Relaxed crystal structures

CaGdTh(PO4)3 (P1), relaxed in r2SCAN:
{"group": "P1", "cell": {"a": 6.386, "b": 6.693, "c": 20.717, "alpha": 89.68, "beta": 89.43, "gamma": 76.19}, "sites": [["Ca", "1a", -0.0026, 0.0021, -0.001], ["Ca", "1a", -0.0014, 0.0074, 0.6639], ["Ca", "1a", 0.3043, 0.068, 0.5034], ["Ca", "1a", 0.8094, 0.5683, 0.2256], ["Gd", "1a", -0.0034, 0.9968, 0.3321], ["Gd", "1a", 0.505, 0.5007, 0.7294], ["Gd", "1a", 0.5081, 0.5012, 0.061], ["Gd", "1a", 0.8175, 0.5707, 0.899], ["Th", "1a", 0.2987, 0.0582, 0.8347], ["Th", "1a", 0.298, 0.0623, 0.1653], ["Th", "1a", 0.512, 0.5041, 0.3925], ["Th", "1a", 0.8111, 0.5733, 0.5649], ["P", "1a", 0.0199, 0.4853, 0.059], ["P", "1a", 0.0202, 0.487, 0.7289], ["P", "1a", 0.0258, 0.4768, 0.3932], ["P", "1a", 0.2947, 0.5894, 0.5604], ["P", "1a", 0.2911, 0.5878, 0.2256], ["P", "1a", 0.2994, 0.5873, 0.8938], ["P", "1a", 0.5174, 0.9881, 0.6694], ["P", "1a", 0.5158, 0.9754, 0.3354], ["P", "1a", 0.5231, 0.9832, 0.002], ["P", "1a", 0.7867, 0.0869, 0.1691], ["P", "1a", 0.79, 0.0885, 0.8342], ["P", "1a", 0.7958, 0.0926, 0.4992], ["O", "1a", 0.0958, 0.7604, 0.5777], ["O", "1a", 0.1028, 0.7635, 0.909], ["O", "1a", 0.1011, 0.7666, 0.2442], ["O", "1a", 0.1208, 0.658, 0.3727], ["O", "1a", 0.128, 0.6607, 0.712], ["O", "1a", 0.1297, 0.6587, 0.0428], ["O", "1a", 0.195, 0.4092, 0.5455], ["O", "1a", 0.2, 0.4052, 0.8792], ["O", "1a", 0.1945, 0.4048, 0.2118], ["O", "1a", 0.214, 0.3114, 0.0819], ["O", "1a", 0.2131, 0.3111, 0.7495], ["O", "1a", 0.2274, 0.3176, 0.4141], ["O", "1a", 0.3405, 0.0297, 0.6192], ["O", "1a", 0.3411, 0.0338, 0.2832], ["O", "1a", 0.3478, 0.0296, 0.9495], ["O", "1a", 0.4008, 0.6641, 0.1666], ["O", "1a", 0.4014, 0.8967, 0.3927], ["O", "1a", 0.4132, 0.661, 0.8347], ["O", "1a", 0.4154, 0.66, 0.5024], ["O", "1a", 0.4175, 0.9039, 0.062], ["O", "1a", 0.428, 0.9025, 0.7316], ["O", "1a", 0.4642, 0.5349, 0.2787], ["O", "1a", 0.4673, 0.5403, 0.6134], ["O", "1a", 0.4734, 0.5369, 0.9456], ["O", "1a", 0.5865, 0.2499, 0.8133], ["O", "1a", 0.5892, 0.2549, 0.1478], ["O", "1a", 0.6006, 0.2636, 0.4778], ["O", "1a", 0.6147, 0.1583, 0.3497], ["O", "1a", 0.6135, 0.1684, 0.0168], ["O", "1a", 0.6128, 0.1716, 0.6834], ["O", "1a", 0.6816, 0.911, 0.1873], ["O", "1a", 0.6916, 0.9093, 0.8546], ["O", "1a", 0.6989, 0.9118, 0.5182], ["O", "1a", 0.7144, 0.8145, 0.6485], ["O", "1a", 0.7167, 0.8099, 0.9825], ["O", "1a", 0.7133, 0.8029, 0.3179], ["O", "1a", 0.841, 0.5366, 0.1106], ["O", "1a", 0.8438, 0.5355, 0.7815], ["O", "1a", 0.8528, 0.5427, 0.4468], ["O", "1a", 0.899, 0.1817, 0.556], ["O", "1a", 0.9049, 0.3898, 0.3403], ["O", "1a", 0.9004, 0.1654, 0.2261], ["O", "1a", 0.9032, 0.1778, 0.8888], ["O", "1a", 0.9082, 0.4128, 0.6703], ["O", "1a", 0.9164, 0.405, 0.0004], ["O", "1a", 0.9668, 0.0351, 0.4457], ["O", "1a", 0.9644, 0.0288, 0.7817], ["O", "1a", 0.9627, 0.0301, 0.1167]]}

GdTeI (Pmmn), relaxed in r2SCAN:
{"group": "Pmmn", "origin": 2, "cell": {"a": 4.417, "b": 6.168, "c": 9.075}, "sites": [["Gd", "2a", 0.25, 0.25, 0.1337], ["Te", "2b", 0.25, 0.75, 0.1084], ["I", "2b", 0.25, 0.75, 0.6305]]}

GdY3Te4I4 (Cmm2), relaxed in r2SCAN:
{"group": "Cmm2", "cell": {"a": 8.75, "b": 12.268, "c": 9.055}, "sites": [["Gd", "2a", 0, 0, 0.134], ["Y", "2b", 0, 0.5, 0.131], ["Y", "4c", 0.25, 0.25, 0.8688], ["Te", "4e", 0, 0.2507, 0.1094], ["Te", "4d", 0.2507, 0, 0.8902], ["I", "4e", 0, 0.2493, 0.6343], ["I", "4d", 0.2534, 0, 0.3688]]}

K2Na2Gd4Nb2O13 (C2/c), relaxed in r2SCAN:
{"group": "C2/c", "cell": {"a": 24.022, "b": 5.632, "c": 11.151, "beta": 116.38}, "sites": [["K", "8f", 0.2492, 0.0543, 0.1329], ["Na", "8f", 0.1587, 0.4612, 0.5225], ["Gd", "8f", 0.0623, 0.4632, 0.6717], ["Gd", "8f", 0.0626, 0.0463, 0.9496], ["Nb", "8f", 0.1506, 0.0348, 0.2824], ["O", "4e", 0, 0.7424, 0.25], ["O", "8f", 0.0009, 0.2513, 0.4764], ["O", "8f", 0.0999, 0.2311, 0.3396], ["O", "8f", 0.1298, 0.1905, 0.6373], ["O", "8f", 0.1314, 0.2754, 0.1395], ["O", "8f", 0.1345, 0.2265, 0.877], ["O", "8f", 0.2353, 0.0653, 0.376]]}

GdTa3O9 (Pnma), relaxed in r2SCAN:
{"group": "Pnma", "cell": {"a": 6.453, "b": 7.604, "c": 12.496}, "sites": [["Gd", "4c", 0.5561, 0.25, 0.0314], ["Ta", "4a", 0, 0, 0], ["Ta", "8d", 0.296, -0.0024, 0.2133], ["O", "8d", 0.293, 0.0298, 0.0376], ["O", "8d", 0.6047, 1.0333, 0.168], ["O", "8d", 0.985, -0.0432, 0.1571], ["O", "4c", 0.9297, 0.25, 0.0265], ["O", "4c", 0.2997, 0.25, 0.1947], ["O", "4c", 0.335, 0.75, 0.1714]]}
